Relaxed structures: Cu3Au(111) on VN(001) (rock salt structure)

The metal film is strained to fit the substrate, and the learned potential PET-MAD placed it. DFT then relaxed the substrate's upper half and the film's two nearest planes, with the rest of the film rigid.

The interface (20 Au, 60 Cu, 60 N and 60 V atoms), relaxed in r2SCAN+rVV10:
200
Lattice="2.894 8.682 0 -11.576 8.682 0 0 0 26.187" pbc="T T F"
N -2.883 2.893 5.5
N 0.011 2.893 5.5
N -5.777 5.787 5.5
N -2.883 5.787 5.5
N 0.011 5.787 5.5
N -11.565 8.681 5.5
N -8.671 8.681 5.5
N -5.777 8.681 5.5
N -2.883 8.681 5.5
N 0.011 8.681 5.5
N -8.671 11.575 5.5
N -5.777 11.575 5.5
N -2.883 11.575 5.5
N -8.671 14.469 5.5
N -5.777 14.469 5.5
V -1.433 1.445 5.735
V -4.327 4.339 5.735
V -1.433 4.339 5.735
V -7.221 7.233 5.735
V -4.327 7.233 5.735
V -1.433 7.233 5.735
V 1.461 7.233 5.735
V -10.115 10.127 5.735
V -7.221 10.127 5.735
V -4.327 10.127 5.735
V -1.433 10.127 5.735
V -10.115 13.021 5.735
V -7.221 13.021 5.735
V -4.327 13.021 5.735
V -7.221 15.915 5.735
V 0 0 7.63
N -1.447 1.447 7.63
V -2.894 2.894 7.63
V 0 2.894 7.63
N -4.341 4.341 7.63
N -1.447 4.341 7.63
N 1.447 4.341 7.63
V -5.788 5.788 7.63
V -2.894 5.788 7.63
V 0 5.788 7.63
N -7.235 7.235 7.63
N -4.341 7.235 7.63
N -1.447 7.235 7.63
N 1.447 7.235 7.63
V -8.682 8.682 7.63
V -5.788 8.682 7.63
V -2.894 8.682 7.63
V 0 8.682 7.63
N -10.129 10.129 7.63
N -7.235 10.129 7.63
N -4.341 10.129 7.63
N -1.447 10.129 7.63
V -8.682 11.576 7.63
V -5.788 11.576 7.63
V -2.894 11.576 7.63
N -7.235 13.023 7.63
N -4.341 13.023 7.63
V -8.682 14.47 7.63
V -5.788 14.47 7.63
N -7.235 15.917 7.63
V -1.476 1.303 9.738
N -2.89 2.882 9.703
N -0.073 2.89 9.696
N -2.913 5.678 9.698
N -5.782 5.835 9.689
N 0.028 5.831 9.711
V 1.457 7.411 9.746
N -5.787 8.58 9.694
N -0.101 8.649 9.701
N -11.467 8.701 9.682
N -8.704 8.747 9.701
N -2.908 8.715 9.708
N -2.922 11.46 9.695
N -8.603 11.603 9.705
N -5.784 11.629 9.703
V -4.189 12.988 9.741
N -5.727 14.431 9.699
N -8.702 14.508 9.698
V -4.456 4.27 9.795
V -1.387 4.396 9.813
V -4.216 7.169 9.771
V -7.32 7.273 9.823
V -7.116 10.103 9.788
V -4.475 10.073 9.802
V -10.131 10.29 9.786
V -10.148 12.961 9.763
V -7.23 13.112 9.846
V -7.151 15.873 9.85
V -1.566 7.196 9.867
V -1.427 10.142 9.869
V -0.053 0.056 11.637
N -1.471 1.451 11.693
V -3.022 2.887 11.673
V 0.027 3.022 11.685
V -5.718 5.636 11.662
V 0.069 5.69 11.671
V -2.785 5.882 11.696
N -4.342 7.219 11.722
N 1.459 7.261 11.705
V -8.735 8.614 11.679
V -2.813 8.603 11.682
V -0.049 8.661 11.695
V -5.839 8.818 11.678
V -8.611 11.517 11.68
V -2.843 11.546 11.661
V -5.809 11.595 11.669
N -4.338 13.024 11.72
V -8.599 14.511 11.67
V -5.891 14.577 11.675
N -1.463 4.337 11.808
N -7.237 7.223 11.842
N -7.255 10.127 11.807
N -4.32 10.121 11.837
N -10.151 10.17 11.76
N -10.039 13.021 11.752
N -4.311 4.333 11.851
N -1.354 7.188 11.947
N -7.213 13.053 11.924
N -1.463 10.083 11.965
N -7.294 15.996 11.958
Cu -0.842 6.986 14.04
Cu -1.341 9.595 14.038
Cu -4.096 10.336 13.955
Cu -7.126 13.707 14.046
Cu -7.577 16.288 14.042
Cu 0.393 1.718 14.145
Cu -7.886 6.919 14.053
Au -4.493 12.97 14.129
Cu -0.159 4.253 14.216
Au 1.798 6.052 14.213
Au -3.415 7.791 14.248
Cu 1.146 8.663 14.194
Cu -1.886 12.237 14.192
Au -2.202 2.614 14.264
Cu -2.887 5.199 14.313
Cu -5.347 6.012 14.324
Cu -5.98 8.692 14.348
Au -8.59 9.523 14.263
Cu -6.51 11.157 14.282
Cu -9.31 12.107 14.277
Au -0.087 0.168 16.202
Cu -1.808 8.067 16.249
Au -2.454 10.635 16.201
Cu -5.636 14.114 16.198
Cu -8.171 14.954 16.23
Cu -0.648 2.8 16.304
Cu -3.3 3.687 16.327
Cu -5.929 4.547 16.305
Cu 1.332 4.607 16.33
Au -1.243 5.452 16.268
Au -6.506 7.156 16.319
Cu 0.723 7.195 16.269
Cu -9.088 7.987 16.254
Cu -4.448 8.921 16.318
Cu 0.169 9.772 16.293
Cu -9.681 10.632 16.32
Cu -5.014 11.511 16.261
Au -7.647 12.371 16.276
Cu -3.859 6.326 16.354
Cu -7.093 9.77 16.364
Cu -1.179 1.351 18.377
Au 0.847 3.088 18.377
Cu -1.758 3.956 18.377
Au -4.362 4.824 18.377
Cu -6.967 5.692 18.377
Cu 0.268 5.692 18.377
Cu -2.337 6.561 18.377
Cu -4.941 7.429 18.377
Cu 2.294 7.429 18.377
Cu -7.546 8.297 18.377
Au -0.311 8.297 18.377
Cu -10.151 9.165 18.377
Cu -2.916 9.165 18.377
Au -5.52 10.033 18.377
Cu -8.125 10.902 18.377
Cu -0.89 10.901 18.377
Cu -3.494 11.77 18.377
Cu -6.099 12.638 18.377
Cu -8.704 13.506 18.377
Au -6.678 15.242 18.377
Cu 0.364 1.641 20.522
Au -2.24 2.509 20.522
Cu -0.215 4.245 20.522
Cu -2.819 5.113 20.522
Cu -5.424 5.982 20.522
Au 1.811 5.982 20.522
Cu -8.028 6.85 20.522
Cu -0.793 6.85 20.522
Au -3.398 7.718 20.522
Cu -6.003 8.586 20.522
Cu 1.232 8.586 20.522
Au -8.607 9.454 20.522
Cu -1.372 9.454 20.522
Cu -3.977 10.323 20.522
Cu -6.581 11.191 20.522
Cu -9.186 12.059 20.522
Cu -1.951 12.059 20.522
Au -4.556 12.927 20.522
Cu -7.16 13.796 20.522
Cu -7.739 16.4 20.522

The substrate's slab alone (60 N and 60 V atoms), relaxed in r2SCAN+rVV10:
120
Lattice="2.894 8.682 0 -11.576 8.682 0 0 0 26.187" pbc="T T F"
N -2.883 2.893 5.5
N 0.011 2.893 5.5
N -5.777 5.787 5.5
N -2.883 5.787 5.5
N 0.011 5.787 5.5
N -11.565 8.681 5.5
N -8.671 8.681 5.5
N -5.777 8.681 5.5
N -2.883 8.681 5.5
N 0.011 8.681 5.5
N -8.671 11.575 5.5
N -5.777 11.575 5.5
N -2.883 11.575 5.5
N -8.671 14.469 5.5
N -5.777 14.469 5.5
V -1.433 1.445 5.735
V -4.327 4.339 5.735
V -1.433 4.339 5.735
V -7.221 7.233 5.735
V -4.327 7.233 5.735
V -1.433 7.233 5.735
V 1.461 7.233 5.735
V -10.115 10.127 5.735
V -7.221 10.127 5.735
V -4.327 10.127 5.735
V -1.433 10.127 5.735
V -10.115 13.021 5.735
V -7.221 13.021 5.735
V -4.327 13.021 5.735
V -7.221 15.915 5.735
V 0 0 7.63
N -1.447 1.447 7.63
V -2.894 2.894 7.63
V 0 2.894 7.63
N -4.341 4.341 7.63
N -1.447 4.341 7.63
N 1.447 4.341 7.63
V -5.788 5.788 7.63
V -2.894 5.788 7.63
V 0 5.788 7.63
N -7.235 7.235 7.63
N -4.341 7.235 7.63
N -1.447 7.235 7.63
N 1.447 7.235 7.63
V -8.682 8.682 7.63
V -5.788 8.682 7.63
V -2.894 8.682 7.63
V 0 8.682 7.63
N -10.129 10.129 7.63
N -7.235 10.129 7.63
N -4.341 10.129 7.63
N -1.447 10.129 7.63
V -8.682 11.576 7.63
V -5.788 11.576 7.63
V -2.894 11.576 7.63
N -7.235 13.023 7.63
N -4.341 13.023 7.63
V -8.682 14.47 7.63
V -5.788 14.47 7.63
N -7.235 15.917 7.63
N -2.886 2.883 9.721
N -0.109 2.881 9.689
N -2.949 5.651 9.68
N -5.777 5.818 9.704
N 0.033 5.814 9.708
N -5.755 8.568 9.68
N -0.123 8.629 9.689
N -11.47 8.704 9.695
N -8.715 8.739 9.705
N -2.909 8.702 9.705
N -2.938 11.442 9.675
N -8.569 11.606 9.696
N -5.798 11.632 9.704
N -5.68 14.447 9.684
N -8.755 14.503 9.698
V -1.503 1.296 9.786
V -4.471 4.239 9.825
V -1.417 4.407 9.808
V -1.583 7.145 9.818
V -4.206 7.164 9.798
V -7.282 7.295 9.806
V 1.447 7.407 9.781
V -7.118 10.071 9.814
V -4.482 10.079 9.805
V -1.429 10.14 9.817
V -10.123 10.321 9.778
V -10.155 12.917 9.785
V -4.196 12.974 9.803
V -7.216 13.182 9.796
V -7.175 15.828 9.793
V -2.936 2.901 11.634
V 0.041 2.943 11.605
V -5.755 5.695 11.624
V -2.803 5.826 11.616
V -0.009 5.78 11.615
V -8.65 8.682 11.615
V -5.864 8.738 11.612
V -2.855 8.675 11.63
V 0.045 8.7 11.614
V 2.862 8.692 11.599
V -5.799 11.523 11.617
V -8.738 11.602 11.606
V -2.844 11.595 11.613
V -8.625 14.504 11.604
V -5.852 14.535 11.61
N -4.328 7.233 11.809
N 1.455 7.243 11.847
N -10.137 10.147 11.836
N -4.34 10.114 11.845
N -7.221 13.036 11.849
N -4.346 13.009 11.834
N -1.439 1.467 11.852
N -1.437 4.329 11.883
N -4.31 4.353 11.903
N -7.213 7.217 11.861
N -1.415 7.25 11.899
N -1.438 10.123 11.898
N -7.276 10.159 11.904
N -10.11 13.064 11.874
N -7.235 15.969 11.889

The substrate's slab alone (60 N and 60 V atoms), relaxed in r2SCAN+rVV10:
120
Lattice="2.894 8.682 0 -11.576 8.682 0 0 0 26.187" pbc="T T F"
N -2.883 2.893 5.5
N 0.011 2.893 5.5
N -5.777 5.787 5.5
N -2.883 5.787 5.5
N 0.011 5.787 5.5
N -11.565 8.681 5.5
N -8.671 8.681 5.5
N -5.777 8.681 5.5
N -2.883 8.681 5.5
N 0.011 8.681 5.5
N -8.671 11.575 5.5
N -5.777 11.575 5.5
N -2.883 11.575 5.5
N -8.671 14.469 5.5
N -5.777 14.469 5.5
V -1.433 1.445 5.735
V -4.327 4.339 5.735
V -1.433 4.339 5.735
V -7.221 7.233 5.735
V -4.327 7.233 5.735
V -1.433 7.233 5.735
V 1.461 7.233 5.735
V -10.115 10.127 5.735
V -7.221 10.127 5.735
V -4.327 10.127 5.735
V -1.433 10.127 5.735
V -10.115 13.021 5.735
V -7.221 13.021 5.735
V -4.327 13.021 5.735
V -7.221 15.915 5.735
V 0 0 7.63
N -1.447 1.447 7.63
V -2.894 2.894 7.63
V 0 2.894 7.63
N -4.341 4.341 7.63
N -1.447 4.341 7.63
N 1.447 4.341 7.63
V -5.788 5.788 7.63
V -2.894 5.788 7.63
V 0 5.788 7.63
N -7.235 7.235 7.63
N -4.341 7.235 7.63
N -1.447 7.235 7.63
N 1.447 7.235 7.63
V -8.682 8.682 7.63
V -5.788 8.682 7.63
V -2.894 8.682 7.63
V 0 8.682 7.63
N -10.129 10.129 7.63
N -7.235 10.129 7.63
N -4.341 10.129 7.63
N -1.447 10.129 7.63
V -8.682 11.576 7.63
V -5.788 11.576 7.63
V -2.894 11.576 7.63
N -7.235 13.023 7.63
N -4.341 13.023 7.63
V -8.682 14.47 7.63
V -5.788 14.47 7.63
N -7.235 15.917 7.63
N -2.882 2.893 9.707
N 0.004 2.887 9.706
N -5.784 5.78 9.707
N -2.885 5.79 9.709
N 0.006 5.786 9.708
N -8.669 8.681 9.71
N -5.781 8.672 9.707
N -2.894 8.682 9.707
N 0.001 8.694 9.707
N -8.677 11.578 9.709
N -5.787 11.581 9.708
N -2.893 11.571 9.709
N -8.683 14.47 9.709
N -5.78 14.472 9.706
N -8.679 17.358 9.71
V -1.44 1.442 9.816
V -4.332 4.335 9.788
V -1.432 4.343 9.807
V 1.437 4.339 9.806
V -7.219 7.227 9.816
V -4.34 7.224 9.804
V -1.424 7.238 9.802
V 1.434 7.244 9.801
V -10.128 10.121 9.794
V -7.214 10.127 9.801
V -4.358 10.134 9.803
V -1.441 10.134 9.8
V -7.22 13.026 9.803
V -4.34 13.018 9.808
V -7.222 15.917 9.793
V -0.019 0.03 11.631
V -2.851 2.849 11.63
V 0 2.903 11.631
V -5.828 5.832 11.631
V -2.911 5.801 11.628
V 0.008 5.761 11.634
V -8.657 8.659 11.63
V -5.779 8.67 11.634
V -2.889 8.684 11.626
V -0.005 8.689 11.634
V -8.686 11.605 11.627
V -5.783 11.578 11.634
V -2.876 11.575 11.629
V -8.668 14.459 11.626
V -5.787 14.464 11.631
N -4.338 4.34 11.844
N -1.434 1.442 11.909
N -1.453 4.341 11.878
N 1.447 4.34 11.896
N -7.24 7.239 11.909
N -4.335 7.234 11.891
N -1.438 7.232 11.87
N 1.449 7.232 11.864
N -10.114 10.128 11.864
N -7.231 10.134 11.865
N -4.342 10.131 11.875
N -1.446 10.129 11.889
N -7.226 13.025 11.892
N -4.331 13.023 11.877
N -7.243 15.922 11.867

The strained film alone (20 Au and 60 Cu atoms), relaxed in r2SCAN+rVV10:
80
Lattice="2.894 8.682 0 -11.576 8.682 0 0 0 26.187" pbc="T T F"
Au -2.168 2.901 14.116
Au 1.883 6.373 14.116
Au -3.326 8.11 14.116
Au -8.535 9.846 14.116
Au -4.484 13.319 14.116
Cu 0.454 2.085 14.224
Cu -4.755 3.822 14.224
Cu -0.075 4.566 14.218
Cu -2.846 5.488 14.219
Cu -5.284 6.303 14.218
Cu -8.055 7.225 14.219
Cu -0.703 7.295 14.224
Cu -10.493 8.039 14.218
Cu -5.912 9.031 14.224
Cu 1.206 8.961 14.219
Cu -1.233 9.776 14.218
Cu -4.003 10.697 14.219
Cu -6.442 11.512 14.218
Cu -9.212 12.434 14.219
Cu -7.07 14.24 14.224
Au -0.061 0.534 16.267
Cu -0.661 3.138 16.278
Cu -3.231 3.996 16.277
Cu -5.87 4.874 16.278
Cu 1.392 4.899 16.282
Au -1.219 5.743 16.267
Cu -3.817 6.635 16.282
Au -6.428 7.479 16.267
Cu 0.821 7.469 16.277
Cu -1.819 8.347 16.278
Cu -9.026 8.371 16.282
Cu -4.388 9.205 16.277
Cu -7.028 10.084 16.278
Cu 0.235 10.108 16.282
Cu -9.597 10.942 16.277
Au -2.377 10.952 16.267
Cu -4.975 11.844 16.282
Au -7.586 12.689 16.267
Cu -5.546 14.414 16.277
Cu -8.186 15.293 16.278
Cu -1.134 1.657 18.38
Au 0.892 3.393 18.38
Cu -1.713 4.261 18.38
Au -4.317 5.13 18.38
Cu -6.922 5.998 18.38
Cu 0.313 5.998 18.38
Cu -2.292 6.866 18.38
Cu -4.896 7.734 18.38
Cu 2.339 7.734 18.38
Cu -7.501 8.602 18.38
Au -0.266 8.602 18.38
Cu -10.105 9.471 18.38
Cu -2.87 9.471 18.38
Au -5.475 10.339 18.38
Cu -8.079 11.207 18.38
Cu -0.845 11.207 18.38
Cu -3.449 12.075 18.38
Cu -6.054 12.943 18.38
Cu -8.658 13.812 18.38
Au -6.632 15.548 18.38
Cu 0.41 1.946 20.526
Au -2.195 2.814 20.526
Cu -4.8 3.683 20.526
Cu -0.169 4.551 20.526
Cu -2.774 5.419 20.526
Cu -5.378 6.287 20.526
Au 1.857 6.287 20.526
Cu -7.983 7.155 20.526
Cu -0.748 7.155 20.526
Cu -10.588 8.024 20.526
Au -3.353 8.024 20.526
Cu -5.957 8.892 20.526
Cu 1.278 8.892 20.526
Au -8.562 9.76 20.526
Cu -1.327 9.76 20.526
Cu -3.931 10.628 20.526
Cu -6.536 11.496 20.526
Cu -9.141 12.365 20.526
Au -4.51 13.233 20.526
Cu -7.115 14.101 20.526
